Relaxed surfaces of FeRuGa6 (Cmmm)

Miller indices refer to the conventional cell with roughly a = 9.0 Å, b = 9.0 Å, c = 6.6 Å. A slab's termination, or an adsorbate's site, needn't be the most stable one. Unless it was free, the lattice is the bulk crystal's, which may come from another functional.

A (021) slab (8 Fe, 48 Ga and 8 Ru atoms), relaxed in RPBE with the first 20 atoms held:
64
Lattice="9.1717 0 0 0 16.2473 0 0 0 21.9577" pbc="T T F"
Ru 0 3.599 9.779
Ru 4.586 11.723 9.779
Ga 1.465 1.433 10.063
Ga 7.707 1.433 10.063
Ga 3.121 9.557 10.063
Ga 6.05 9.557 10.063
Ga 4.586 5.074 10.857
Ga 0 13.198 10.857
Ga 2.293 6.85 10.979
Ga 6.879 6.85 10.979
Ga 2.293 14.974 10.979
Ga 6.879 14.974 10.979
Ga 4.586 0.502 11.1
Ga 0 8.626 11.1
Ga 1.465 4.143 11.895
Ga 7.707 4.143 11.895
Ga 3.121 12.267 11.895
Ga 6.05 12.267 11.895
Ru 0 1.977 12.179
Ru 4.586 10.101 12.179
Ga 2.266 1.276 7.36
Ga 6.906 1.276 7.36
Ga 0 2.471 7.495
Ga 4.586 10.066 7.607
Ga 1.57 14.781 8.232
Ga 7.602 14.781 8.232
Ga 3.077 6.863 8.268
Ga 6.095 6.863 8.268
Ru 0 12.847 8.421
Ru 4.586 4.813 8.452
Ga 4.586 2.169 8.627
Ga 0 10.282 8.569
Ga 2.275 4.067 8.831
Ga 6.897 4.067 8.831
Ga 2.317 12.114 8.909
Ga 6.855 12.114 8.909
Fe 3.226 0 9.137
Fe 5.946 0 9.137
Ga 0 6.01 9.113
Ga 4.586 14.176 9.124
Fe 1.24 8.121 9.186
Fe 7.932 8.121 9.186
Fe 3.226 5.577 12.82
Fe 5.946 5.577 12.82
Ga 4.586 7.647 12.833
Fe 1.24 13.703 12.771
Fe 7.932 13.703 12.771
Ga 0 15.814 12.845
Ga 2.317 9.71 13.049
Ga 6.855 9.71 13.049
Ga 2.275 1.509 13.126
Ga 6.897 1.509 13.126
Ga 4.586 3.407 13.33
Ga 0 11.541 13.389
Ru 4.586 0.764 13.506
Ru 0 8.977 13.536
Ga 1.57 7.043 13.725
Ga 7.602 7.043 13.725
Ga 3.077 14.96 13.69
Ga 6.095 14.96 13.69
Ga 4.586 11.758 14.351
Ga 0 3.106 14.463
Ga 2.266 4.3 14.598
Ga 6.906 4.3 14.598

A (021) slab (8 Fe, 48 Ga and 8 Ru atoms), relaxed in RPBE with the first 36 atoms held:
64
Lattice="9.1717 0 0 0 16.2473 0 0 0 21.9577" pbc="T T F"
Ga 2.266 1.276 6.11
Ga 6.906 1.276 6.11
Ga 0 2.471 6.245
Ga 4.586 10.066 6.357
Ga 3.077 6.863 7.018
Ga 6.095 6.863 7.018
Ga 1.57 14.781 6.982
Ga 7.602 14.781 6.982
Ru 4.586 4.813 7.202
Ru 0 12.847 7.171
Ga 0 10.282 7.319
Ga 4.586 2.169 7.377
Ga 2.275 4.067 7.581
Ga 6.897 4.067 7.581
Ga 2.317 12.114 7.659
Ga 6.855 12.114 7.659
Fe 3.226 0 7.887
Fe 5.946 0 7.887
Ga 0 6.01 7.863
Fe 1.24 8.121 7.936
Fe 7.932 8.121 7.936
Ga 4.586 14.176 7.874
Ru 0 3.599 8.529
Ru 4.586 11.723 8.529
Ga 1.465 1.433 8.813
Ga 7.707 1.433 8.813
Ga 3.121 9.557 8.813
Ga 6.05 9.557 8.813
Ga 4.586 5.074 9.607
Ga 0 13.198 9.607
Ga 2.293 6.85 9.729
Ga 6.879 6.85 9.729
Ga 2.293 14.974 9.729
Ga 6.879 14.974 9.729
Ga 4.586 0.502 9.85
Ga 0 8.626 9.85
Ga 1.534 4.15 10.527
Ga 7.638 4.15 10.527
Ga 2.977 12.311 10.524
Ga 6.195 12.311 10.524
Ru 0 1.997 10.949
Ru 4.586 10.216 11.005
Fe 1.208 13.732 11.523
Fe 7.964 13.732 11.523
Fe 3.243 5.612 11.555
Fe 5.929 5.612 11.555
Ga 4.586 7.711 11.585
Ga 0 15.854 11.613
Ga 2.319 9.763 11.832
Ga 6.853 9.763 11.832
Ga 2.278 1.519 11.874
Ga 6.893 1.519 11.874
Ga 4.586 3.423 12.09
Ga 0 11.572 12.175
Ru 4.586 0.779 12.252
Ru 0 9.002 12.287
Ga 1.576 7.075 12.46
Ga 7.596 7.075 12.46
Ga 3.097 14.947 12.454
Ga 6.075 14.947 12.454
Ga 4.586 12.066 12.866
Ga 0 3.148 13.19
Ga 2.249 4.335 13.3
Ga 6.923 4.335 13.3

A (021) slab with H added as an adsorbate (8 Fe, 48 Ga, 1 H and 8 Ru atoms), relaxed in RPBE with the first 36 atoms held:
65
Lattice="9.1717 0 0 0 16.2473 0 0 0 21.9577" pbc="T T F"
Ga 2.266 1.276 6.11
Ga 6.906 1.276 6.11
Ga 0 2.471 6.245
Ga 4.586 10.066 6.357
Ga 3.077 6.863 7.018
Ga 6.095 6.863 7.018
Ga 1.57 14.781 6.982
Ga 7.602 14.781 6.982
Ru 4.586 4.813 7.202
Ru 0 12.847 7.171
Ga 0 10.282 7.319
Ga 4.586 2.169 7.377
Ga 2.275 4.067 7.581
Ga 6.897 4.067 7.581
Ga 2.317 12.114 7.659
Ga 6.855 12.114 7.659
Fe 3.226 0 7.887
Fe 5.946 0 7.887
Ga 0 6.01 7.863
Fe 1.24 8.121 7.936
Fe 7.932 8.121 7.936
Ga 4.586 14.176 7.874
Ru 0 3.599 8.529
Ru 4.586 11.723 8.529
Ga 1.465 1.433 8.813
Ga 7.707 1.433 8.813
Ga 3.121 9.557 8.813
Ga 6.05 9.557 8.813
Ga 4.586 5.074 9.607
Ga 0 13.198 9.607
Ga 2.293 6.85 9.729
Ga 6.879 6.85 9.729
Ga 2.293 14.974 9.729
Ga 6.879 14.974 9.729
Ga 4.586 0.502 9.85
Ga 0 8.626 9.85
Ga 1.533 4.151 10.528
Ga 7.639 4.151 10.528
Ga 2.976 12.285 10.521
Ga 6.196 12.285 10.521
Ru 0 2.001 10.941
Ru 4.586 10.214 11.004
Ga 0 15.828 11.399
Fe 1.271 13.723 11.532
Fe 7.901 13.723 11.532
Fe 3.242 5.609 11.554
Fe 5.929 5.609 11.554
Ga 4.586 7.707 11.568
Ga 2.327 9.754 11.849
Ga 6.845 9.754 11.849
Ga 2.266 1.512 11.887
Ga 6.906 1.512 11.887
Ga 0 11.523 11.986
Ga 4.586 3.427 12.091
Ru 4.586 0.798 12.252
Ru 0 8.984 12.278
Ga 3.126 14.964 12.443
Ga 6.045 14.964 12.443
Ga 1.579 7.068 12.46
Ga 7.593 7.068 12.46
H 0 13.887 12.652
Ga 4.586 12.091 12.854
Ga 0 3.143 13.188
Ga 2.251 4.33 13.298
Ga 6.92 4.33 13.298

A (021) slab with H added as an adsorbate (8 Fe, 48 Ga, 1 H and 8 Ru atoms), relaxed in RPBE with the first 36 atoms held:
65
Lattice="9.1717 0 0 0 16.2473 0 0 0 21.9577" pbc="T T F"
Ga 2.266 1.276 6.11
Ga 6.906 1.276 6.11
Ga 0 2.471 6.245
Ga 4.586 10.066 6.357
Ga 3.077 6.863 7.018
Ga 6.095 6.863 7.018
Ga 1.57 14.781 6.982
Ga 7.602 14.781 6.982
Ru 4.586 4.813 7.202
Ru 0 12.847 7.171
Ga 0 10.282 7.319
Ga 4.586 2.169 7.377
Ga 2.275 4.067 7.581
Ga 6.897 4.067 7.581
Ga 2.317 12.114 7.659
Ga 6.855 12.114 7.659
Fe 3.226 0 7.887
Fe 5.946 0 7.887
Ga 0 6.01 7.863
Fe 1.24 8.121 7.936
Fe 7.932 8.121 7.936
Ga 4.586 14.176 7.874
Ru 0 3.599 8.529
Ru 4.586 11.723 8.529
Ga 1.465 1.433 8.813
Ga 7.707 1.433 8.813
Ga 3.121 9.557 8.813
Ga 6.05 9.557 8.813
Ga 4.586 5.074 9.607
Ga 0 13.198 9.607
Ga 2.293 6.85 9.729
Ga 6.879 6.85 9.729
Ga 2.293 14.974 9.729
Ga 6.879 14.974 9.729
Ga 4.586 0.502 9.85
Ga 0 8.626 9.85
Ga 1.531 4.162 10.523
Ga 7.641 4.162 10.523
Ga 3.05 12.362 10.604
Ga 6.121 12.362 10.604
Ru 0 2.012 10.944
Ru 4.586 10.182 11.028
Fe 1.202 13.757 11.53
Fe 7.97 13.757 11.53
Fe 3.238 5.606 11.554
Fe 5.934 5.606 11.554
Ga 4.586 7.683 11.557
Ga 0 15.876 11.606
Ga 2.279 9.74 11.772
Ga 6.892 9.74 11.772
Ga 2.286 1.581 11.865
Ga 6.885 1.581 11.865
Ga 4.586 3.442 12.108
Ga 0 11.589 12.24
Ru 4.586 0.793 12.257
Ru 0 9 12.282
Ga 3.018 15.054 12.437
Ga 6.153 15.054 12.437
Ga 1.569 7.064 12.465
Ga 7.603 7.064 12.465
Ga 4.586 11.303 13.103
Ga 0 3.165 13.183
Ga 2.247 4.341 13.309
Ga 6.925 4.341 13.309
H 4.586 11.944 14.541

A (021) slab with H added as an adsorbate (8 Fe, 48 Ga, 1 H and 8 Ru atoms), relaxed in RPBE with the first 36 atoms held:
65
Lattice="9.1717 0 0 0 16.2473 0 0 0 21.9577" pbc="T T F"
Ga 2.266 1.276 6.11
Ga 6.906 1.276 6.11
Ga 0 2.471 6.245
Ga 4.586 10.066 6.357
Ga 3.077 6.863 7.018
Ga 6.095 6.863 7.018
Ga 1.57 14.781 6.982
Ga 7.602 14.781 6.982
Ru 4.586 4.813 7.202
Ru 0 12.847 7.171
Ga 0 10.282 7.319
Ga 4.586 2.169 7.377
Ga 2.275 4.067 7.581
Ga 6.897 4.067 7.581
Ga 2.317 12.114 7.659
Ga 6.855 12.114 7.659
Fe 3.226 0 7.887
Fe 5.946 0 7.887
Ga 0 6.01 7.863
Fe 1.24 8.121 7.936
Fe 7.932 8.121 7.936
Ga 4.586 14.176 7.874
Ru 0 3.599 8.529
Ru 4.586 11.723 8.529
Ga 1.465 1.433 8.813
Ga 7.707 1.433 8.813
Ga 3.121 9.557 8.813
Ga 6.05 9.557 8.813
Ga 4.586 5.074 9.607
Ga 0 13.198 9.607
Ga 2.293 6.85 9.729
Ga 6.879 6.85 9.729
Ga 2.293 14.974 9.729
Ga 6.879 14.974 9.729
Ga 4.586 0.502 9.85
Ga 0 8.626 9.85
Ga 1.53 4.157 10.524
Ga 7.637 4.151 10.528
Ga 2.976 12.279 10.522
Ga 6.212 12.306 10.486
Ru 9.161 2 10.948
Ru 4.605 10.224 11.018
Fe 7.94 13.737 11.505
Fe 3.244 5.612 11.554
Fe 5.93 5.61 11.557
Ga 4.592 7.71 11.586
Fe 1.232 13.714 11.576
Ga 9.166 15.847 11.606
Ga 6.881 9.764 11.83
Ga 6.885 1.511 11.862
Ga 2.273 1.598 11.879
Ga 2.346 9.744 11.856
Ga 4.583 3.429 12.096
Ga 0.031 11.576 12.142
Ru 4.568 0.786 12.259
Ru 0.015 9.003 12.286
Ga 6.039 14.936 12.444
Ga 1.576 7.068 12.458
Ga 7.602 7.074 12.457
Ga 2.982 15.105 12.452
H 2.143 13.207 12.749
Ga 4.803 11.994 12.888
Ga 9.168 3.156 13.19
Ga 6.915 4.326 13.304
Ga 2.242 4.356 13.309
